Relaxed point defects in InLiZn3S5 (P1)

Each is one defect in a periodic cell, named by the atoms that it adds and removes. Nearby atoms may have rearranged, and its site needn't be the most stable one. Unless it was free, the lattice is the bulk crystal's, which may come from another functional.

P in place of one S atom (In6Li6PS29Zn18, charge +1), relaxed in r2SCAN+rVV10:
60
Lattice="-4.3259 -4.326 8.2111 4.3235 4.3329 8.2123 -8.6399 8.6493 0.0049" pbc="T T T"
S -3.324 2.632 1.435
S -5.075 5.953 1.375
Li -2.487 0.871 2.825
Zn -4.279 4.265 2.803
In -6.061 7.658 2.817
S -5.953 3.453 4.145
S -2.543 5.148 4.108
S -4.277 0.053 4.187
S -0.734 1.721 4.201
S -7.911 6.902 4.205
Zn -3.581 -1.794 5.408
Zn -1.686 3.417 5.428
Zn -3.301 6.878 5.423
Zn -0.145 -0.037 5.527
Zn -5.208 1.746 5.485
Li -6.909 5.149 5.476
S -1.95 -0.849 6.703
S -3.381 2.493 6.733
S -5.095 6.153 6.726
S -6.903 0.851 6.83
S 0.048 4.141 6.84
S -8.637 4.181 6.812
S -1.705 7.853 6.768
S -7.341 9.034 7.466
In -4.338 4.247 8.086
In 4.152 4.3 8.096
In -9.448 6.118 8.054
In -0.697 6.087 8.142
Zn -6.011 -0.784 8.249
Li -2.672 0.809 8.231
Zn -7.767 2.515 8.195
Li -2.514 9.513 8.227
Zn 0.716 2.525 8.366
Zn -5.485 7.646 8.369
P -7.701 7.59 9.106
S -4.344 -0.02 9.63
S -1.033 1.783 9.64
S -6.096 3.4 9.557
S 2.486 3.367 9.623
S -11.282 5.227 9.602
S -2.65 5.357 9.628
S -4.136 8.771 9.727
Zn -0.022 0.126 10.894
Zn -5.216 1.674 10.907
Li -6.759 5.193 10.907
Zn -3.517 -1.638 11.026
Zn -5.244 10.353 10.988
In -1.812 3.513 11.131
Zn -3.446 7.122 11.165
S -1.664 -0.876 12.194
S -8.522 4.318 12.314
S -5.162 6.125 12.319
S -6.959 9.511 12.327
S -3.66 2.598 12.398
Zn -9.1 6.261 13.287
Li -2.636 0.795 13.609
Zn -6.031 7.803 13.633
Zn -4.327 4.442 13.668
S -0.999 1.838 14.99
S -7.735 6.856 14.978

P in place of one S atom (In6Li6PS29Zn18, charge +3), loosely relaxed in r2SCAN+rVV10:
60
Lattice="-4.3259 -4.326 8.2111 4.3235 4.3329 8.2123 -8.6399 8.6493 0.0049" pbc="T T T"
S -5.124 5.915 1.302
S -3.313 2.664 1.379
Zn -4.334 4.254 2.75
In -6.162 7.625 2.657
Li -2.541 0.897 2.773
S -2.55 5.167 4.008
S -5.998 3.455 4.081
S -4.212 0.056 4.225
S -0.833 1.734 4.169
S -7.882 6.884 4.166
Zn -0.005 0.015 5.429
Zn -5.193 1.793 5.436
Zn -1.717 3.441 5.404
Li -6.957 5.112 5.442
Zn -5.248 10.418 5.468
Zn -3.356 -1.62 5.601
Zn -3.204 6.503 5.674
S -3.41 2.585 6.741
S -5.195 6.199 6.726
S -1.717 7.891 6.66
S -6.85 0.901 6.83
S 0.041 4.208 6.756
S -6.898 9.523 6.785
S -1.623 -0.792 6.901
S -8.638 4.261 6.923
Zn -5.544 8.096 7.936
In 4.016 4.251 7.97
In -4.397 4.298 8.15
In -0.681 6.141 8.093
Zn -6.006 -0.788 8.181
Li -2.619 0.886 8.205
Zn -7.794 2.518 8.187
Zn 0.84 2.552 8.188
Li -2.63 9.507 8.206
In -9.502 6.036 8.365
S -4.313 -0.013 9.527
S -11.556 5.135 9.532
S -0.812 1.662 9.568
S -6.16 3.435 9.565
S 2.437 3.394 9.603
S -2.588 5.335 9.591
S -4.329 8.695 9.674
Zn -5.195 1.656 10.77
P -8.523 6.549 10.775
Zn -3.735 -1.725 10.877
Zn -5.209 10.416 10.922
In -1.665 3.483 11.045
Zn -3.472 7.069 11.087
Zn 0.116 0.503 11.257
S -1.554 -1.135 11.816
Li -6.199 4.18 11.784
S -8.621 4.725 11.914
S -3.647 2.683 12.247
S -5.139 6.156 12.353
S -6.771 9.643 12.498
Li -2.711 0.995 13.594
Zn -4.191 4.521 13.667
Zn -5.991 7.787 13.712
S -0.936 1.883 14.887
S -7.799 6.852 14.884

P in place of one S atom (In6Li6PS29Zn18, charge +2, atomic moments summing to 0.6 μB), relaxed in r2SCAN+rVV10:
60
Lattice="-4.3259 -4.326 8.2111 4.3235 4.3329 8.2123 -8.6399 8.6493 0.0049" pbc="T T T"
S -5.137 5.957 1.295
S -3.279 2.715 1.408
Li -2.507 0.929 2.74
Zn -4.294 4.334 2.76
In -6.012 7.638 2.817
S -5.962 3.476 4.069
S -2.582 5.248 4.092
S -4.192 0.074 4.181
S -7.898 6.928 4.18
S -4.29 8.662 4.195
P -0.117 2.063 4.449
Zn -5.204 1.794 5.416
Zn -3.451 -1.719 5.453
Zn -1.709 3.675 5.499
Li -6.898 5.142 5.455
Zn -3.426 6.924 5.5
Zn -8.523 8.666 5.594
Zn -5.333 10.153 5.605
S -1.736 -0.79 6.724
S -6.909 0.896 6.739
S -3.361 2.564 6.672
S -1.723 7.883 6.745
S -8.657 4.178 6.775
S -5.194 6.171 6.82
S 0.012 4.267 6.955
S -6.899 9.384 7.102
In 4.152 4.261 8.013
Zn -6.052 -0.744 8.101
Li -2.582 0.886 8.133
In -4.379 4.273 8.111
In -9.37 6.097 8.066
Zn -7.785 2.516 8.16
In -0.778 6.204 8.233
Li -2.66 9.536 8.184
Zn 0.86 2.545 8.281
Zn -5.897 7.733 8.397
S -4.388 0.152 9.431
S -11.289 5.187 9.51
S -0.868 1.654 9.584
S -6.142 3.4 9.552
S 2.536 3.424 9.647
S -2.635 5.286 9.671
S -7.705 6.882 9.685
S -4.279 8.686 9.681
Zn -3.689 -1.637 10.478
Zn -8.213 8.83 10.682
Zn -5.233 1.739 10.899
Li -6.847 5.126 11.03
Zn -5.178 10.354 10.962
In -1.684 3.43 11.091
Zn -3.483 7.106 11.137
S -3.596 2.584 12.333
S -5.155 6.086 12.308
S -6.901 9.531 12.362
S -2.507 -1.405 12.568
Zn -4.322 4.412 13.622
Zn -6.057 7.718 13.613
Li -2.706 0.845 13.653
S -7.853 6.848 14.844
S -0.931 1.857 14.927

P in place of one S atom (In15Li15PS74Zn45, charge -1), relaxed in r2SCAN+rVV10:
150
Lattice="-4.314 12.9753 -8.2062 12.9682 4.3377 8.2105 12.9706 4.3307 -8.2129" pbc="T T T"
Zn 7.757 14.697 -13.7
In 11.238 16.415 -13.649
S 11.297 12.088 -12.349
S 6.055 13.844 -12.305
S 9.393 15.541 -12.256
S 13.037 17.317 -12.219
Zn 12.063 10.403 -10.985
Zn 6.921 12.103 -11
Li 1.746 13.816 -10.988
Li 10.389 13.802 -10.984
Zn 5.236 15.561 -10.964
Zn 13.857 15.567 -10.961
S 5.206 11.199 -9.682
S 13.854 11.19 -9.678
S 6.923 16.52 -9.683
S 15.567 16.512 -9.68
S 10.4 9.511 -9.592
S 0.043 12.866 -9.621
S 8.66 12.85 -9.603
S 12.082 14.846 -9.615
S 3.45 14.854 -9.63
In 4.206 12.95 -8.303
In 12.869 12.946 -8.299
In 7.904 14.772 -8.297
In 16.549 14.767 -8.288
Zn 11.347 7.868 -8.187
Li 6.021 9.503 -8.21
Li 14.66 9.474 -8.21
Zn 0.831 11.181 -8.224
Zn 9.516 11.169 -8.222
Zn 11.315 16.547 -8.182
Li 14.665 18.156 -8.208
Zn 18.17 19.826 -8.226
S 7.84 10.278 -6.871
S 16.481 10.274 -6.873
S 16.485 18.934 -6.878
P 14.635 5.336 -6.76
S 9.643 6.989 -6.815
S 4.324 8.684 -6.799
S 12.955 8.703 -6.781
S -0.8 10.278 -6.845
S 2.492 12.049 -6.811
S 11.139 12.065 -6.809
S 6.018 13.924 -6.798
S 14.669 13.924 -6.784
S 9.632 15.649 -6.815
S 18.285 15.646 -6.815
S 12.972 17.335 -6.795
S 19.786 20.698 -6.837
Zn 3.399 10.337 -5.492
Zn 12.049 10.347 -5.488
Li 10.466 5.204 -5.447
Zn 13.806 7.046 -5.383
Zn 0.021 8.627 -5.435
Zn 8.679 8.613 -5.437
Zn 17.313 8.588 -5.438
In 6.947 12.014 -5.395
In 15.598 12.002 -5.389
Li 1.761 13.875 -5.436
Li 10.43 13.88 -5.429
Li 19.079 13.871 -5.432
Zn 8.683 17.278 -5.422
Zn 17.329 17.281 -5.437
Zn 5.133 7.097 -5.345
Zn 5.132 15.749 -5.345
Zn 13.78 15.753 -5.334
Zn 22.422 15.771 -5.337
S 3.505 6.099 -4.089
S 12.137 6.123 -4.062
S 6.97 7.771 -4.143
S 15.604 7.81 -4.114
S 1.724 9.509 -4.078
S 10.362 9.525 -4.081
S 19.013 9.521 -4.093
S 5.048 11.237 -4.073
S 13.691 11.256 -4.065
S 3.498 14.746 -4.091
S 12.145 14.761 -4.081
S 20.792 14.758 -4.08
S 6.966 16.422 -4.148
S 15.622 16.432 -4.145
S 8.72 4.357 -4.038
S 8.704 13.008 -4.026
S 17.352 13.011 -4.021
Zn 4.338 4.404 -2.776
Zn 12.99 4.407 -2.807
Zn 7.743 6.08 -2.782
Zn 16.378 6.087 -2.807
Zn 2.595 7.763 -2.784
Zn 11.245 7.782 -2.778
Zn 19.879 7.772 -2.794
Li 6.054 9.484 -2.777
Li 14.692 9.508 -2.763
Zn 18.19 11.238 -2.751
Zn 4.34 13.064 -2.776
Zn 12.988 13.082 -2.769
Zn 21.643 13.074 -2.769
Zn 16.381 14.747 -2.772
Zn 7.745 14.751 -2.767
Zn 11.254 16.435 -2.753
Zn 9.541 11.245 -2.743
S 2.61 3.536 -1.494
S 9.522 6.878 -1.468
S 18.168 6.872 -1.477
S 11.233 12.203 -1.465
S 19.888 12.193 -1.472
S 9.514 15.534 -1.485
S 6.073 5.193 -1.399
S 14.712 5.194 -1.398
S 4.336 8.524 -1.393
S 12.978 8.545 -1.382
S 21.614 8.53 -1.402
S 7.753 10.528 -1.411
S 16.405 10.539 -1.408
S 6.071 13.835 -1.395
S 14.717 13.853 -1.384
In 8.536 8.63 -0.087
In 17.188 8.629 -0.1
In 20.885 10.449 -0.083
In 12.217 10.46 -0.068
In 3.506 1.757 -0.034
Zn 6.981 3.563 0.03
Li 10.346 5.185 0.002
Zn 5.179 6.834 -0.013
Zn 13.834 6.848 -0.02
Zn 6.997 12.227 0.038
Zn 15.628 12.227 0.038
Li 10.349 13.87 0.01
S 12.162 5.964 1.341
S 5.317 2.676 1.372
S 8.649 4.363 1.403
S 6.814 7.724 1.398
S 15.472 7.726 1.393
S 10.333 9.609 1.427
S 18.991 9.615 1.409
S 13.958 11.318 1.407
S 8.652 13.02 1.416
Zn 7.73 6.009 2.717
Zn 16.375 6.015 2.727
In 11.272 7.693 2.826
In 19.926 7.7 2.806
Li 14.76 9.541 2.777
S 14.687 5.202 4.129
S 9.367 6.92 4.139
S 18.029 6.928 4.127
S 13.033 8.688 4.185
Li 10.364 5.153 5.429
Zn 13.854 6.918 5.493
S 12.046 6.193 6.768
In 12.923 4.344 8.161
